Relaxed surfaces of Ca3MgNaOs2Si2 (P4/nmm)

Miller indices refer to the conventional cell with roughly a = 4.2 Å, c = 25.4 Å. A slab's termination, or an adsorbate's site, needn't be the most stable one. Unless it was free, the lattice is the bulk crystal's, which may come from another functional.

A (211) slab (36 Ca, 12 Mg, 12 Na, 24 Os and 24 Si atoms), relaxed in r2SCAN+rVV10:
108
Lattice="9.2971 0 0 -3.7188 26.0471 0 0 0 26.0421" pbc="T T F"
Ca 5.03 5.53 7.629
Ca 1.246 24.982 7.849
Si 4.944 2.33 7.917
Os 0.7 3.672 8.04
Na 7.543 11.605 7.988
Ca -1.5 16.754 8.055
Si 1.193 21.732 8.271
Os -3.05 22.933 8.347
Ca 7.912 1.609 8.382
Si 7.957 4.879 8.6
Mg 1.231 18.882 8.607
Os 3.127 3.556 8.697
Mg 7.702 7.853 8.77
Na 1.224 14.159 8.771
Ca 4.159 20.861 8.939
Si 4.244 24.245 8.851
Os -0.63 22.942 9.02
Ca 1.309 9.87 9.436
Os 6.086 3.677 9.54
Ca 1.433 6.017 9.482
Ca 4.091 16.818 9.603
Ca -2.302 25.348 9.638
Na 4.25 12.212 9.737
Os 2.347 23.114 9.815
Si 1.352 2.389 9.856
Mg 4.344 7.986 10.205
Si -2.371 21.73 10.211
Si 4.184 4.897 10.406
Mg -2.378 18.938 10.395
Os -0.477 3.785 10.525
Na 6.96 14.266 10.622
Ca 4.188 1.565 10.732
Si 0.429 24.337 10.688
Os 5.114 23.18 10.815
Ca 0.459 20.879 11.132
Ca 6.983 10.008 11.33
Ca 0.43 16.958 11.327
Ca 6.962 6.078 11.416
Os 2.327 3.836 11.501
Si 6.979 2.649 11.552
Ca 3.281 25.431 11.592
Na 0.462 12.544 11.77
Si 3.252 22.08 11.819
Os -1.406 23.221 11.794
Mg 3.283 19.108 11.943
Mg 0.457 8.06 12.14
Si 0.448 5.068 12.329
Na 3.274 14.443 12.327
Os 5.114 3.899 12.391
Ca 0.454 1.709 12.577
Si -3.269 24.486 12.619
Os 1.392 23.317 12.661
Ca 3.274 10.146 12.875
Ca 5.994 20.997 12.976
Ca 3.304 6.245 13.066
Ca 6.024 17.096 13.167
Si 3.269 2.756 13.423
Os 7.905 3.924 13.381
Ca -0.454 25.533 13.466
Na 6.023 12.799 13.716
Si -0.448 22.174 13.713
Os 4.183 23.342 13.651
Mg -0.457 19.181 13.902
Mg 6.014 8.134 14.099
Os 1.406 4.021 14.248
Si 6.045 5.162 14.223
Na -0.462 14.698 14.272
Ca 6.016 1.811 14.45
Os -2.327 23.406 14.541
Si 2.318 24.593 14.49
Ca 2.335 21.164 14.626
Ca -0.43 10.283 14.715
Ca 2.314 17.234 14.712
Ca -0.459 6.363 14.91
Os 4.183 4.062 15.227
Ca 5.109 25.676 15.31
Si 8.868 2.904 15.354
Na 2.337 12.976 15.42
Os 0.477 23.457 15.517
Mg 2.378 8.304 15.648
Si 5.114 22.344 15.637
Si 2.371 5.512 15.831
Mg 4.953 19.256 15.837
Os 6.95 4.128 16.227
Si -1.352 24.853 16.186
Na 5.047 15.03 16.305
Ca 2.302 1.894 16.404
Ca 5.206 10.423 16.439
Os 3.211 23.564 16.502
Ca -1.309 17.372 16.606
Ca -1.433 21.225 16.56
Os 0.63 4.3 17.022
Ca 5.138 6.381 17.103
Si 5.053 2.997 17.191
Na -1.224 13.083 17.272
Mg 1.595 19.389 17.272
Os -3.127 23.686 17.345
Mg 8.066 8.36 17.436
Si 1.34 22.363 17.442
Os 3.05 4.309 17.695
Ca 1.385 25.632 17.66
Si 8.104 5.509 17.771
Ca 1.5 10.488 17.987
Os -0.7 23.57 18.002
Na 1.754 15.637 18.054
Si 4.353 24.912 18.125
Ca 8.051 2.259 18.193
Ca 4.267 21.712 18.413

A (212) slab (36 Ca, 12 Mg, 12 Na, 24 Os and 24 Si atoms), relaxed in r2SCAN+rVV10:
108
Lattice="9.2971 0 0 1.8594 26.2454 0 0 0 26.1098" pbc="T T F"
Ca 4.116 2.056 7.672
Os 8.165 23.691 7.84
Ca 9.65 17.524 7.903
Si 3.094 22.426 7.865
Na 9.419 12.418 8.149
Ca 6.902 6.31 8.22
Si 6.123 24.991 8.233
Mg 3.126 19.616 8.36
Ca 6.03 21.657 8.554
Os 10.553 23.66 8.561
Si 6.833 3.135 8.665
Os 2.59 4.402 8.714
Na 3.093 15.006 8.742
Ca 8.883 26.186 8.892
Si 0.531 5.641 9.242
Mg 9.564 8.653 9.191
Os 4.189 23.981 9.23
Ca 0.514 2.426 9.255
Os 4.984 4.387 9.363
Ca 5.965 17.645 9.483
Ca 3.183 10.722 9.672
Na 6.11 13.128 9.839
Si 8.814 22.513 9.764
Ca 3.275 6.896 10.048
Si 2.298 25.273 9.994
Os 7.928 4.531 10.237
Mg 8.767 19.778 10.167
Os 7.023 24.052 10.243
Si 3.203 3.254 10.64
Mg 6.216 8.901 10.595
Na 8.819 15.209 10.62
Ca 2.334 21.779 10.744
Ca 3.262 0.121 10.866
Si 6.044 5.816 11.04
Os 1.368 4.675 11.242
Ca 2.286 17.889 11.191
Os 9.759 24.186 11.203
Si 5.108 23.062 11.282
Ca 6.025 2.533 11.576
Ca 8.852 10.993 11.561
Mg 5.154 20.087 11.665
Na 2.319 13.566 11.826
Si 7.908 25.522 11.932
Ca 8.82 7.062 11.957
Os 3.251 24.363 12.054
Os 4.177 4.818 12.17
Si 8.821 3.648 12.325
Na 5.126 15.472 12.341
Mg 2.326 9.114 12.507
Ca 7.846 22.053 12.535
Ca 8.869 0.412 12.6
Si 2.305 6.102 12.917
Ca 7.879 18.155 13.041
Os 6.049 24.454 13.025
Os 6.967 4.953 13.085
Ca 5.137 11.252 13.069
Si 10.711 23.305 13.193
Ca 2.287 2.749 13.509
Ca 5.17 7.354 13.575
Mg 10.689 20.293 13.603
Na 7.89 13.935 13.769
Si 4.195 25.76 13.785
Os 8.839 24.589 13.94
Os 0.468 5.044 14.056
Si 5.108 3.885 14.177
Ca 4.196 22.345 14.153
Na 1.4 15.841 14.284
Mg 7.862 9.32 14.445
Ca 5.132 0.629 14.534
Ca 4.164 18.414 14.549
Si 7.908 6.345 14.827
Os 3.257 5.221 14.907
Ca 1.432 11.518 14.919
Os 2.351 24.732 14.868
Si 6.972 23.591 15.07
Ca 7.895 3.041 15.244
Ca 1.384 7.628 15.366
Na 4.197 14.198 15.49
Mg 6.8 20.506 15.514
Si 9.813 26.153 15.47
Os 5.992 5.355 15.867
Mg 4.249 9.629 15.943
Os 5.087 24.876 15.873
Si 1.421 4.134 16.116
Ca 9.741 22.511 16.062
Si 4.202 6.894 16.345
Na 6.906 16.279 16.27
Ca 9.833 18.685 16.437
Ca 7.05 11.762 16.627
Os 8.032 25.02 16.746
Ca 1.346 0.736 16.855
Os 8.827 5.426 16.879
Mg 3.452 20.754 16.919
Si 3.188 23.766 16.868
Ca 4.133 3.221 17.218
Si 4.323 0.027 17.445
Na 9.923 14.401 17.368
Os 10.426 25.005 17.396
Os 2.462 5.747 17.549
Ca 6.986 7.75 17.556
Mg 9.89 9.791 17.75
Si 6.893 4.416 17.877
Ca 6.113 23.097 17.89
Na 3.597 16.989 17.961
Si 0.624 6.981 18.245
Ca 3.366 11.883 18.207
Os 4.851 5.716 18.27
Ca 7.041 1.106 18.438

A (212) slab (36 Ca, 12 Mg, 12 Na, 24 Os and 24 Si atoms), relaxed in r2SCAN+rVV10 with the first 47 atoms held:
108
Lattice="9.2971 0 0 1.8594 26.2454 0 0 0 27.6355" pbc="T T F"
Ca 8.832 0.312 11.527
Si 2.324 6.222 11.62
Os 6.973 5.056 11.787
Ca 5.113 11.262 11.838
Ca 7.903 18.145 11.792
Os 6.043 24.351 11.843
Si 10.692 23.185 12.01
Ca 2.324 2.85 12.103
Ca 5.113 7.474 12.38
Na 7.903 13.801 12.413
Mg 10.692 20.19 12.438
Si 4.184 25.679 12.592
Os 0.465 5.188 12.707
Os 8.832 24.483 12.763
Si 5.113 3.992 12.878
Mg 7.903 9.48 13.032
Na 1.395 15.869 13.057
Ca 4.184 22.197 13.09
Ca 5.113 0.575 13.367
Si 7.903 6.486 13.461
Os 3.254 5.319 13.628
Ca 4.184 18.408 13.632
Ca 1.395 11.526 13.678
Os 2.324 24.615 13.683
Ca 7.903 3.113 13.943
Si 6.973 23.448 13.85
Ca 1.395 7.737 14.221
Na 4.184 14.065 14.254
Mg 6.973 20.454 14.279
Si 9.762 25.942 14.432
Os 6.043 5.451 14.548
Os 5.113 24.746 14.604
Si 1.395 4.255 14.719
Mg 4.184 9.744 14.873
Na 6.973 16.133 14.897
Ca 9.762 22.46 14.931
Ca 1.395 0.839 15.208
Si 4.184 6.749 15.301
Os 8.832 5.583 15.468
Ca 6.973 11.789 15.519
Ca 9.762 18.671 15.473
Os 7.903 24.878 15.524
Si 3.254 23.711 15.691
Ca 4.184 3.377 15.784
Ca 6.973 8.001 16.061
Na 9.762 14.328 16.095
Mg 3.254 20.717 16.119
Mg 9.448 8.517 7.817
Si 9.552 5.7 8.078
Ca 0.362 2.463 8.358
Os 5.324 4.514 8.402
Ca 3.043 10.631 8.385
Ca 3.212 6.718 8.567
Na 6.008 12.861 8.585
Si 2.32 25.263 8.933
Os 7.742 4.658 9.063
Si 3.315 3.385 9.213
Na 8.824 15.201 9.324
Mg 6.17 8.972 9.38
Ca 2.227 21.961 9.383
Ca 5.136 26.203 9.609
Os 1.426 4.726 9.893
Si 6.021 6.156 9.89
Ca 8.889 11.03 10.138
Os 9.852 24.296 10.06
Ca 6.065 2.458 10.212
Ca 2.299 17.898 10.163
Si 5.082 22.894 10.273
Na 2.427 13.637 10.514
Ca 8.834 7.198 10.692
Mg 5.014 20.005 10.699
Os 4.192 4.901 10.845
Si 7.884 25.408 10.772
Os 3.286 24.242 10.874
Si 8.815 3.709 11.012
Na 5.23 15.628 11.051
Ca 7.93 22.096 11.071
Mg 2.334 9.131 11.264
Si 7.007 4.329 16.438
Os 2.297 5.72 16.446
Os 10.683 25.031 16.435
Si 6.078 26.188 16.362
Mg 9.926 9.901 16.611
Ca 6.017 22.802 16.684
Na 3.203 16.315 16.773
Ca 6.881 1.208 17.104
Si 9.703 7.028 17.148
Ca 3.296 12.047 17.143
Ca 6.024 18.922 17.205
Os 5.245 5.774 17.284
Si 8.858 23.767 17.425
Os 4.119 25.225 17.375
Si 0.39 0.496 17.932
Ca 0.474 3.804 17.882
Os 7.665 5.963 17.936
Ca 3.392 7.973 17.926
Mg 8.736 20.932 17.906
Na 6.067 14.731 17.984
Si 3.423 4.747 18.309
Os 7.195 25.198 18.359
Ca 2.336 22.969 18.622
Na 8.911 16.987 18.678
Os 9.744 25.38 18.924
Ca 2.58 19.19 18.976
Ca 3.365 1.213 19.122
Si 5.152 24.406 19.393
Mg 5.571 21.546 19.54
Os 2.935 25.472 19.739

A (213) slab (36 Ca, 12 Mg, 12 Na, 24 Os and 24 Si atoms), relaxed in r2SCAN+rVV10 with the first 38 atoms held:
108
Lattice="9.2971 0 0 -1.8594 26.5727 0 0 0 25.8981" pbc="T T F"
Si 3.254 4.04 11.116
Si -1.395 26.045 11.146
Ca -0.465 11.612 11.392
Mg 5.113 20.559 11.373
Os 3.254 24.864 11.4
Si 6.043 6.569 11.524
Ca 3.254 0.666 11.841
Os 1.395 5.416 11.772
Na 2.324 14.184 11.791
Ca -1.395 22.606 11.884
Ca 6.043 3.238 12.239
Ca -0.465 7.87 12.196
Na 5.113 16.292 12.289
Os 6.043 25.06 12.309
Si 1.395 23.907 12.556
Os 4.184 5.612 12.681
Mg 2.324 9.917 12.707
Ca 7.903 18.864 12.688
Si 8.832 4.431 12.934
Si 4.184 26.436 12.964
Ca 5.113 12.002 13.21
Mg 1.395 20.95 13.191
Os -0.465 25.255 13.218
Si 2.324 6.959 13.342
Os 6.973 5.807 13.59
Na 7.903 14.575 13.609
Ca 8.832 1.056 13.659
Ca 4.184 22.997 13.702
Ca 5.113 8.26 14.014
Ca 2.324 3.628 14.057
Na 1.395 16.682 14.107
Os 2.324 25.45 14.127
Si 6.973 24.298 14.374
Os 0.465 6.002 14.499
Mg 7.903 10.307 14.525
Ca 4.184 19.255 14.506
Si 2.324 0.253 14.782
Si 5.113 4.821 14.752
Si 5.885 25.051 7.571
Ca -0.524 25.967 7.821
Si 4.009 5.647 7.977
Ca 6.798 10.826 8.085
Na 0.397 13.124 8.096
Os 1.638 24.048 8.095
Mg 2.952 19.451 8.216
Ca 5.91 21.972 8.272
Os -0.247 4.601 8.423
Ca 6.92 6.788 8.404
Ca 4.152 2.564 8.546
Na 3.082 15.786 8.531
Os 4.044 24.28 8.715
Si -0.397 23.025 8.958
Os 2.185 4.773 9.073
Mg 0.316 9.161 9.218
Ca 6.022 18.126 9.246
Si 7.056 3.559 9.347
Si 2.298 25.862 9.396
Mg -0.301 20.166 9.577
Os 7.003 24.398 9.559
Si 0.456 6.347 9.78
Ca 3.239 11.302 9.77
Os 5.153 4.941 9.922
Na 6.049 13.962 9.887
Ca 7 0.301 9.973
Ca 2.356 22.177 10.155
Na -0.358 15.959 10.341
Ca 0.503 2.743 10.444
Ca 3.277 7.445 10.394
Os 0.466 24.668 10.459
Si 5.106 23.503 10.746
Os 7.915 5.209 10.84
Mg 6.064 9.438 10.966
Ca 2.337 18.417 11.181
Ca 1.381 12.449 14.717
Mg 6.952 21.429 14.932
Os 5.101 25.657 15.058
Si 7.909 7.364 15.152
Os 3.253 6.198 15.439
Ca 5.076 1.551 15.455
Ca 0.442 23.422 15.504
Na 4.077 14.908 15.557
Ca 1.363 8.689 15.743
Ca 7.875 3.993 15.925
Na 6.967 16.904 16.012
Os -1.435 25.926 15.976
Ca 0.48 19.564 16.129
Si 3.263 24.519 16.118
Os 6.013 6.469 16.339
Mg 4.02 10.7 16.321
Si 1.421 5.004 16.502
Si 7.819 0.734 16.551
Ca 6.994 12.741 16.652
Mg 3.403 21.706 16.68
Os 1.534 26.094 16.825
Si 4.116 7.841 16.94
Os -0.325 6.587 17.183
Ca 1.426 1.73 17.352
Na 0.637 15.08 17.367
Ca 6.096 24.078 17.494
Os 3.965 26.265 17.475
Ca 7.106 8.894 17.626
Mg 0.767 11.415 17.682
Os 2.081 6.818 17.804
Na 3.322 17.742 17.803
Ca 6.218 20.04 17.813
Si -0.29 25.219 17.922
Ca 4.243 4.899 18.078
Si 7.131 5.816 18.327

A (114) slab (24 Ca, 8 Mg, 8 Na, 16 Os and 16 Si atoms), relaxed in r2SCAN+rVV10:
72
Lattice="5.88 0 0 0 28.5182 0 0 0 25.5999" pbc="T T F"
Ca 0 14.207 7.747
Si 2.94 22.162 7.992
Ca 0 23.202 8.047
Si 0 1.024 8.188
Na 2.94 9.203 8.314
Ca 2.94 2.087 8.478
Mg 2.94 16.085 8.553
Os 1.303 20.646 8.804
Os 4.577 20.646 8.804
Os 1.62 27.991 8.925
Os 4.26 27.991 8.925
Ca 0 17.907 9.078
Ca 2.94 25.307 9.124
Na 0 10.886 9.282
Mg 0 3.729 9.477
Si 2.94 18.982 9.517
Si 0 26.308 9.604
Ca 2.94 13.11 10.226
Ca 2.94 5.575 10.295
Si 0 21.201 10.729
Si 2.94 28.51 10.837
Na 0 7.787 10.95
Mg 0 15 10.96
Ca 2.94 22.001 11.026
Ca 0 0.884 11.243
Os 1.482 19.411 11.394
Os 4.398 19.411 11.394
Os 1.461 26.746 11.493
Os 4.419 26.746 11.493
Na 2.94 9.639 11.777
Ca 2.94 16.738 11.788
Mg 2.94 2.649 11.946
Ca 0 24.16 11.892
Si 0 17.743 12.255
Si 2.94 25.057 12.345
Ca 0 4.43 12.821
Ca 0 11.965 12.779
Si 2.94 19.856 13.255
Si 0 27.17 13.345
Mg 2.94 13.746 13.654
Ca 0 20.753 13.708
Na 2.94 6.755 13.823
Ca 2.94 28.175 13.811
Os 1.461 18.167 14.107
Os 4.419 18.167 14.107
Os 1.482 25.502 14.206
Os 4.398 25.502 14.206
Ca 0 15.51 14.357
Mg 0 1.395 14.64
Na 0 8.608 14.65
Ca 2.94 22.912 14.574
Si 2.94 16.403 14.763
Si 0 23.712 14.871
Ca 2.94 10.82 15.305
Ca 2.94 3.285 15.374
Si 0 18.605 15.996
Mg 0 12.665 16.123
Si 2.94 25.931 16.083
Na 0 5.508 16.318
Ca 2.94 19.605 16.476
Ca 0 27.006 16.522
Os 1.62 16.922 16.675
Os 4.26 16.922 16.675
Os 1.303 24.267 16.796
Os 4.577 24.267 16.796
Mg 2.94 0.31 17.047
Ca 2.94 14.308 17.122
Na 2.94 7.192 17.286
Si 0 15.371 17.412
Ca 0 21.711 17.553
Si 2.94 22.751 17.607
Ca 0 2.188 17.853

A (105) slab (24 Ca, 8 Mg, 8 Na, 16 Os and 16 Si atoms), relaxed in r2SCAN+rVV10 with the first 30 atoms held:
72
Lattice="4.1578 0 0 0 33.2741 0 0 0 28.912" pbc="T T F"
Si 3.118 20.083 11.795
Mg 3.118 7.171 12.113
Ca 1.039 4.363 12.528
Os 1.039 21.027 12.55
Na 3.118 1.165 12.632
Ca 1.039 17.988 12.781
Ca 3.118 14.791 12.885
Na 1.039 31.613 13.033
Os 3.118 11.752 13.116
Ca 3.118 28.416 13.137
Mg 1.039 25.607 13.553
Si 1.039 12.695 13.871
Si 3.118 9.533 14.003
Ca 3.118 22.83 13.993
Os 3.118 19.728 14.173
Os 1.039 10.453 14.739
Ca 1.039 7.351 14.919
Si 1.039 20.648 14.909
Si 3.118 17.486 15.041
Mg 3.118 4.573 15.359
Ca 1.039 1.765 15.775
Os 1.039 18.429 15.796
Na 3.118 31.842 15.879
Ca 1.039 15.39 16.027
Ca 3.118 12.193 16.131
Na 1.039 29.016 16.28
Os 3.118 9.154 16.362
Ca 3.118 25.818 16.384
Mg 1.039 23.01 16.799
Si 1.039 10.097 17.117
Si 3.118 14.893 7.598
Os 1.039 15.675 8.348
Ca 1.039 12.632 8.432
Si 3.118 22.92 8.655
Mg 3.118 9.703 9.08
Na 3.118 3.727 9.406
Ca 1.039 6.938 9.382
Os 1.039 23.649 9.41
Ca 1.039 20.734 9.479
Ca 3.118 17.364 9.604
Na 1.039 0.771 9.783
Os 3.118 14.361 9.905
Ca 3.118 30.816 10.033
Mg 1.039 28.188 10.568
Si 1.039 15.312 10.704
Ca 3.118 25.419 10.67
Si 3.118 12.117 10.756
Os 3.118 22.352 10.971
Os 1.039 13.036 11.483
Ca 1.039 9.949 11.712
Si 1.039 23.27 11.747
Si 3.118 6.91 17.165
Ca 3.118 20.232 17.2
Os 3.118 17.145 17.429
Os 1.039 7.828 17.941
Ca 1.039 4.762 18.242
Si 3.118 14.869 18.208
Si 1.039 18.064 18.156
Mg 3.118 1.993 18.344
Ca 1.039 32.639 18.879
Os 1.039 15.82 19.007
Na 3.118 29.41 19.129
Ca 1.039 12.817 19.308
Ca 3.118 9.447 19.433
Os 3.118 6.532 19.502
Ca 3.118 23.243 19.53
Na 1.039 26.454 19.506
Mg 1.039 20.478 19.832
Si 1.039 7.261 20.257
Ca 3.118 17.549 20.48
Os 3.118 14.506 20.564
Si 1.039 15.288 21.314

A (102) slab (18 Ca, 6 Mg, 6 Na, 12 Os and 12 Si atoms), relaxed in r2SCAN+rVV10 with the first 26 atoms held:
54
Lattice="4.1578 0 0 0 27.2789 0 0 0 29.5821" pbc="T T F"
Ca 1.039 24.317 12.192
Si 3.118 18.124 12.392
Ca 3.118 5.639 12.762
Os 1.039 19.246 12.751
Ca 1.039 12.768 12.86
Os 3.118 26.44 12.871
Si 1.039 0.283 13.23
Ca 3.118 21.368 13.431
Ca 1.039 16.413 14.027
Na 3.118 9.818 14.099
Mg 1.039 3.164 14.152
Si 3.118 24.656 14.483
Os 3.118 18.612 14.731
Os 1.039 25.806 14.851
Si 1.039 19.763 15.099
Mg 3.118 13.975 15.43
Na 1.039 7.321 15.483
Ca 3.118 0.727 15.555
Ca 1.039 23.05 16.152
Si 3.118 16.856 16.352
Ca 3.118 4.372 16.722
Os 1.039 17.979 16.711
Ca 1.039 11.5 16.82
Os 3.118 25.172 16.831
Si 1.039 26.295 17.19
Ca 3.118 20.101 17.39
Mg 3.118 16.765 7.659
Si 3.118 19.499 8.447
Ca 1.039 14.2 8.925
Os 1.039 20.515 8.877
Ca 3.118 22.643 9.282
Na 3.118 11.222 10.049
Ca 1.039 17.766 10.095
Si 3.118 25.918 10.52
Os 3.118 19.93 10.805
Os 1.039 26.951 10.928
Si 1.039 21.091 11.173
Ca 3.118 1.808 11.419
Na 1.039 8.629 11.51
Mg 3.118 15.294 11.491
Mg 1.039 1.846 18.091
Na 3.118 8.51 18.072
Ca 1.039 15.332 18.163
Si 3.118 23.327 18.409
Os 3.118 17.468 18.654
Os 1.039 24.489 18.777
Si 1.039 18.5 19.062
Na 1.039 5.918 19.533
Ca 3.118 26.652 19.487
Ca 1.039 21.775 20.3
Ca 3.118 2.94 20.657
Os 3.118 23.904 20.705
Si 1.039 24.919 21.135
Mg 1.039 0.374 21.924

A (111) slab (24 Ca, 8 Mg, 8 Na, 16 Os and 16 Si atoms), relaxed in r2SCAN+rVV10 with the first 26 atoms held:
72
Lattice="5.88 0 0 2.94 26.1464 0 0 0 26.437" pbc="T T F"
Na 2.94 11.44 11.262
Na 5.88 13.384 11.482
Os 1.47 2.761 11.759
Os 4.41 2.761 11.759
Ca 2.94 15.8 11.756
Mg 5.88 17.721 11.973
Ca 2.94 19.603 12.186
Si 5.88 20.727 12.313
Si 2.94 23.098 12.582
Ca 5.88 24.112 12.696
Ca 5.88 0.381 12.97
Si 2.94 1.395 13.084
Si 5.88 3.767 13.353
Ca 2.94 4.89 13.48
Mg 5.88 6.772 13.693
Ca 2.94 8.694 13.91
Os 4.41 21.733 13.906
Os 7.35 21.733 13.906
Na 5.88 11.11 14.184
Na 2.94 13.053 14.404
Os 1.47 2.43 14.681
Os 4.41 2.43 14.681
Ca 5.88 15.469 14.677
Mg 2.94 17.39 14.894
Ca 5.88 19.272 15.107
Si 2.94 20.396 15.235
Si 5.88 4.377 7.717
Ca 2.94 5.468 7.659
Mg 5.88 7.341 8.092
Ca 2.94 9.316 8.301
Na 5.88 11.695 8.344
Os 4.5 22.328 8.303
Os 7.26 22.328 8.303
Na 2.94 13.754 8.555
Os 1.615 3.146 8.92
Os 4.265 3.146 8.92
Ca 5.88 16.05 9.048
Ca 5.88 19.943 9.229
Mg 2.94 18.008 9.268
Si 2.94 20.919 9.389
Ca 2.94 24.471 9.481
Si 5.88 23.557 9.763
Ca 2.94 0.669 9.961
Si 5.88 1.776 10.108
Si 2.94 4.232 10.573
Ca 5.88 5.202 10.658
Mg 2.94 7.094 10.794
Os 4.397 22.061 10.97
Os 7.363 22.061 10.97
Ca 5.88 9.043 11.051
Si 5.88 22.785 15.493
Ca 2.94 23.835 15.485
Ca 2.94 0.007 15.804
Si 5.88 0.898 15.853
Si 2.94 3.363 16.356
Ca 5.88 4.52 16.439
Mg 2.94 6.415 16.433
Ca 5.88 8.421 16.624
Os 4.401 21.452 16.88
Os 7.359 21.452 16.88
Na 2.94 10.74 17.122
Na 5.88 12.78 17.354
Ca 2.94 15.201 17.418
Os 1.312 1.972 17.526
Os 4.568 1.972 17.526
Mg 5.88 17.139 17.67
Ca 2.94 19.115 18.027
Si 5.88 20.068 18.049
Si 2.94 22.602 18.314
Ca 5.88 23.371 18.598
Si 2.94 0.719 18.725
Ca 2.94 25.848 18.899

A (203) slab (36 Ca, 12 Mg, 12 Na, 24 Os and 24 Si atoms), relaxed in r2SCAN+rVV10 with the first 66 atoms held:
108
Lattice="4.1578 0 0 0 53.4373 0 0 0 30.7189" pbc="T T F"
Si 3.118 52.943 11.838
Ca 1.039 44.689 11.995
Os 1.039 0.68 12.12
Na 1.039 9.497 12.099
Os 3.118 27.399 12.12
Si 3.118 19.07 12.259
Si 1.039 28.545 12.395
Os 1.039 20.216 12.534
Os 3.118 46.934 12.534
Na 3.118 38.117 12.556
Ca 3.118 2.926 12.659
Si 1.039 48.109 12.816
Ca 1.039 13.763 13.123
Ca 3.118 22.383 13.054
Mg 1.039 31.486 13.102
Ca 3.118 6.647 13.553
Mg 3.118 42.362 13.574
Ca 1.039 51.465 13.622
Si 3.118 25.739 13.86
Ca 1.039 17.485 14.016
Os 3.118 0.195 14.142
Os 1.039 26.913 14.142
Na 1.039 35.73 14.12
Si 3.118 45.303 14.28
Si 1.039 1.341 14.417
Na 3.118 10.914 14.577
Os 3.118 19.731 14.556
Os 1.039 46.449 14.556
Ca 3.118 29.159 14.681
Si 1.039 20.905 14.838
Mg 1.039 4.282 15.123
Ca 1.039 39.997 15.145
Ca 3.118 48.616 15.076
Mg 3.118 15.158 15.596
Ca 1.039 24.261 15.643
Ca 3.118 32.881 15.574
Si 3.118 51.972 15.881
Ca 1.039 43.718 16.038
Na 1.039 8.526 16.142
Os 3.118 26.428 16.163
Os 1.039 53.147 16.163
Si 3.118 18.099 16.302
Si 1.039 27.574 16.438
Os 1.039 19.245 16.577
Na 3.118 37.147 16.598
Os 3.118 45.964 16.577
Ca 3.118 1.955 16.702
Si 1.039 47.139 16.859
Ca 3.118 21.412 17.097
Mg 1.039 30.515 17.144
Ca 1.039 12.793 17.166
Ca 3.118 5.677 17.596
Mg 3.118 41.391 17.617
Ca 1.039 50.495 17.665
Si 3.118 24.768 17.903
Ca 1.039 16.514 18.059
Os 1.039 25.943 18.185
Na 1.039 34.76 18.163
Os 3.118 52.661 18.185
Si 3.118 44.333 18.323
Si 1.039 0.37 18.46
Na 3.118 9.943 18.62
Os 3.118 18.76 18.598
Os 1.039 45.479 18.598
Ca 3.118 28.189 18.724
Si 1.039 19.935 18.88
Mg 3.118 17.347 7.649
Si 3.118 20.135 8.221
Os 1.039 21.181 8.573
Ca 3.118 23.331 8.806
Ca 1.039 14.887 9.103
Mg 3.118 43.487 9.67
Si 3.118 26.694 9.819
Ca 1.039 18.535 9.998
Na 1.039 36.846 9.974
Os 1.039 27.756 10.148
Si 3.118 46.298 10.225
Na 3.118 11.989 10.452
Os 3.118 20.748 10.539
Ca 3.118 29.93 10.482
Os 1.039 47.35 10.571
Si 1.039 21.932 10.818
Ca 3.118 49.516 10.837
Ca 1.039 40.968 11.099
Mg 3.118 16.177 11.572
Ca 1.039 25.196 11.579
Ca 3.118 33.864 11.663
Mg 1.039 3.263 19.146
Ca 1.039 39.013 19.056
Ca 3.118 47.681 19.14
Ca 3.118 31.91 19.62
Ca 1.039 23.361 19.882
Si 3.118 50.945 19.901
Os 3.118 25.527 20.148
Ca 1.039 42.948 20.237
Os 1.039 52.129 20.18
Na 1.039 7.451 20.267
Si 1.039 26.579 20.494
Os 3.118 45.121 20.571
Ca 3.118 0.905 20.721
Na 3.118 36.031 20.745
Si 1.039 46.183 20.9
Mg 1.039 29.391 21.048
Ca 3.118 4.553 21.616
Ca 1.039 49.546 21.912
Os 3.118 51.697 22.146
Si 1.039 52.742 22.498
Mg 1.039 2.092 23.07

A (111) slab (24 Ca, 8 Mg, 8 Na, 16 Os and 16 Si atoms), relaxed in r2SCAN+rVV10:
72
Lattice="5.88 0 0 2.94 26.1464 0 0 0 26.4854" pbc="T T F"
Na 5.88 13.516 7.601
Os 1.548 2.676 7.98
Os 4.332 2.676 7.98
Ca 2.94 15.889 8.102
Mg 5.88 17.824 8.307
Ca 2.94 19.835 8.253
Si 5.88 20.672 8.509
Ca 5.88 24.01 8.538
Ca 5.88 0.33 8.684
Si 2.94 23.197 8.687
Si 2.94 1.139 9.103
Si 5.88 3.802 9.378
Ca 2.94 4.789 9.405
Os 4.413 21.835 9.901
Os 7.347 21.835 9.901
Mg 5.88 6.689 10.066
Na 5.88 10.944 10.192
Ca 2.94 8.695 10.255
Na 2.94 12.94 10.306
Os 1.458 2.316 10.636
Os 4.422 2.316 10.636
Ca 5.88 15.506 10.805
Mg 2.94 17.592 10.914
Ca 5.88 19.346 11.34
Si 2.94 20.519 11.291
Si 5.88 22.861 11.536
Ca 2.94 23.862 11.718
Ca 5.88 26.116 11.871
Si 5.88 0.959 11.986
Si 2.94 3.304 12.241
Ca 5.88 4.387 12.425
Mg 2.94 6.3 12.527
Os 4.411 21.52 12.884
Os 7.349 21.52 12.884
Ca 5.88 8.316 13.02
Na 2.94 10.866 13.233
Na 5.88 12.636 13.252
Ca 2.94 15.186 13.466
Os 1.471 1.982 13.601
Os 4.409 1.982 13.601
Mg 5.88 17.202 13.958
Ca 2.94 19.115 14.061
Si 5.88 20.198 14.245
Si 2.94 22.543 14.499
Ca 5.88 23.532 14.614
Ca 2.94 25.786 14.767
Si 2.94 0.641 14.949
Ca 2.94 4.156 15.145
Si 5.88 2.983 15.194
Mg 5.88 5.91 15.572
Ca 2.94 7.996 15.681
Os 4.398 21.186 15.85
Os 7.362 21.186 15.85
Na 5.88 10.562 16.179
Ca 5.88 14.806 16.23
Na 2.94 12.558 16.294
Mg 2.94 16.813 16.42
Os 1.473 1.667 16.585
Os 4.407 1.667 16.585
Ca 5.88 18.712 17.08
Si 2.94 19.7 17.108
Si 5.88 22.363 17.382
Si 5.88 0.305 17.798
Ca 2.94 23.172 17.801
Ca 5.88 25.638 17.948
Si 2.94 2.83 17.976
Ca 5.88 3.666 18.233
Mg 2.94 5.678 18.178
Ca 5.88 7.613 18.383
Os 4.488 20.825 18.505
Os 7.271 20.825 18.505
Na 2.94 9.986 18.884
